Relaxed structures: I41/a CaZnF4(112) on P63mc CdS(11-20)

1 cell of CaZnF4(112) on 1 of CdS(11-20), with [11-1] along [0001]; the film is strained by +2.5% and −3.0% in the plane and +0.8% along its normal. The learned potential PET-MAD placed the film on the substrate, for up to three pairs of terminations. DFT then relaxed up to 6 Å on each side of the interface, with the rest of the substrate held and the rest of the film rigid, and the same atoms of each slab alone.

The interface (12 Ca, 18 Cd, 48 F, 18 S and 12 Zn atoms), relaxed in r2SCAN+rVV10:
108
Lattice="6.7608 0 0 0 7.1867 0 0 0 50.4" pbc="T T F"
S 0.743 2.268 7.195
S 4.123 4.918 7.199
Cd 3.047 2.802 7.813
Cd 6.428 4.382 7.813
Cd 6.753 1.165 9.316
Cd 3.371 6.02 9.32
S 4.187 1.238 9.416
S 0.806 5.948 9.416
S 0.809 2.373 11.438
S 4.19 4.813 11.439
Cd 3.357 2.417 11.509
Cd 6.738 4.767 11.509
Cd 0.003 1.198 13.535
S 4.223 1.198 13.535
S 0.842 5.989 13.535
Cd 3.383 5.989 13.535
S 0.842 2.396 15.61
Cd 3.383 2.396 15.61
Cd 0.003 4.791 15.61
S 4.223 4.791 15.61
Cd 0.003 1.198 17.684
S 4.223 1.198 17.684
S 0.842 5.989 17.684
Cd 3.383 5.989 17.684
Cd 3.369 2.385 19.75
Cd 0.007 4.745 19.717
S 4.23 4.763 19.709
S 0.829 2.345 19.821
S 4.252 1.172 21.795
S 0.847 5.958 21.782
Cd 3.382 5.977 21.761
Cd 0.016 1.139 21.948
Cd 6.568 4.519 23.534
Cd 3.341 2.561 23.657
S 4.135 4.884 23.838
S 0.9 2.311 24.037
F 6.561 4.803 25.74
F 4.093 2.161 25.783
F 6.446 0.519 26.087
Zn 0.883 2.437 26.417
F 3.463 6.386 26.573
Ca 4.479 4.319 26.736
F 2.128 3.957 26.814
Zn 4.711 0.653 26.882
Ca 1.165 6.124 26.923
F 1.776 1.103 27.551
F 6.102 2.852 27.562
F 5.793 5.991 27.966
F 4.373 1.077 28.745
F 4.115 4.152 28.982
F 1.73 5.928 29.078
F 1.285 2.909 29.651
Ca 2.29 0.872 29.82
Ca 5.741 2.67 29.862
Zn 5.574 6.302 29.855
Zn 2.48 4.374 29.968
F 6.733 0.616 30.133
F 6.26 4.726 30.698
F 3.858 6.499 30.692
F 3.619 2.484 30.998
F 2.176 4.751 31.819
F 1.948 0.68 32.142
F 6.256 2.466 32.133
F 5.875 6.564 32.66
Zn 3.429 2.73 32.909
Ca 0.122 4.519 32.937
Zn 0.23 0.911 32.998
Ca 3.54 6.309 32.973
F 4.548 4.261 33.246
F 4.172 1.177 33.774
F 1.709 2.956 33.764
F 1.487 6.077 34.087
F 0.045 1.158 34.908
F 6.578 4.273 35.231
F 4.124 6.059 35.222
F 3.744 2.971 35.749
Ca 4.752 0.925 36.027
Zn 1.298 6.323 35.998
Ca 1.409 2.716 36.062
Zn 4.86 4.505 36.087
F 2.416 0.668 36.335
F 2.041 4.77 36.863
F 6.339 6.55 36.853
F 6.117 2.484 37.176
F 4.675 4.751 37.998
F 4.441 0.738 38.301
F 2.01 2.463 38.337
F 1.564 6.65 38.876
Zn 5.837 2.792 39.066
Ca 2.587 4.583 39.05
Ca 6.006 6.364 39.192
Zn 2.773 0.941 39.285
F 0.234 4.304 39.355
F 6.529 1.26 40.036
F 4.125 2.957 39.958
F 3.893 6.309 40.274
F 2.414 1.187 41.204
F 2.271 4.426 41.221
F 6.453 6.084 41.46
F 6.049 3.181 42.021
Ca 0.302 1.061 42.224
Zn 3.527 6.502 42.222
Ca 3.728 2.963 42.253
Zn 0.656 4.586 42.29
F 4.696 0.86 42.698
F 1.684 6.422 42.986
F 4.202 4.961 43.106
F 1.545 2.929 43.19

The strained slab of I41/a CaZnF4(112) alone (12 Ca, 48 F and 12 Zn atoms), relaxed in r2SCAN+rVV10:
72
Lattice="6.7608 0 0 0 7.1867 0 0 0 30.72" pbc="T T F"
F 6.746 4.316 6.698
F 4.094 2.276 6.773
F 6.607 0.818 6.873
F 3.606 6.387 7.179
Zn 0.887 2.661 7.594
Ca 4.57 4.282 7.614
Ca 1.234 6.18 7.638
Zn 4.775 0.741 7.657
F 2.252 4.061 7.836
F 1.843 1.152 8.399
F 6.02 2.8 8.638
F 5.882 6.063 8.66
F 4.396 0.939 9.597
F 1.761 5.977 9.826
F 4.172 4.292 9.899
F 1.306 2.937 10.488
Zn 5.526 6.301 10.584
Ca 2.289 0.872 10.672
Ca 5.708 2.661 10.812
Zn 2.459 4.447 10.796
F 6.728 0.594 10.979
F 6.294 4.777 11.516
F 3.856 6.5 11.56
F 3.622 2.492 11.858
F 2.18 4.76 12.679
F 1.952 0.688 13.002
F 6.259 2.474 12.993
F 5.878 6.573 13.521
Zn 3.433 2.738 13.769
Ca 0.126 4.527 13.798
Ca 3.544 6.317 13.833
Zn 0.233 0.92 13.858
F 4.551 4.269 14.106
F 4.176 1.185 14.634
F 1.713 2.965 14.624
F 1.491 6.085 14.947
F 0.049 1.166 15.769
F 6.581 4.281 16.092
F 4.128 6.067 16.083
F 3.747 2.979 16.61
Ca 4.755 0.934 16.887
Ca 1.412 2.724 16.922
Zn 4.863 4.513 16.948
Zn 1.301 6.331 16.858
F 2.42 0.676 17.195
F 2.044 4.778 17.724
F 6.342 6.558 17.714
F 6.12 2.492 18.037
F 4.678 4.76 18.858
F 4.444 0.746 19.162
F 2.014 2.471 19.198
F 1.568 6.659 19.737
Zn 5.84 2.8 19.927
Ca 2.59 4.591 19.911
Zn 2.777 0.949 20.145
Ca 6.01 6.372 20.052
F 0.238 4.312 20.215
F 4.128 2.965 20.819
F 6.533 1.269 20.896
F 3.897 6.317 21.134
F 2.418 1.195 22.064
F 2.274 4.434 22.081
F 6.456 6.093 22.32
F 6.052 3.189 22.882
Ca 0.305 1.069 23.084
Ca 3.732 2.971 23.113
Zn 3.531 6.51 23.083
Zn 0.66 4.594 23.151
F 4.699 0.869 23.559
F 1.687 6.43 23.846
F 1.548 2.937 24.05
F 4.205 4.97 23.966
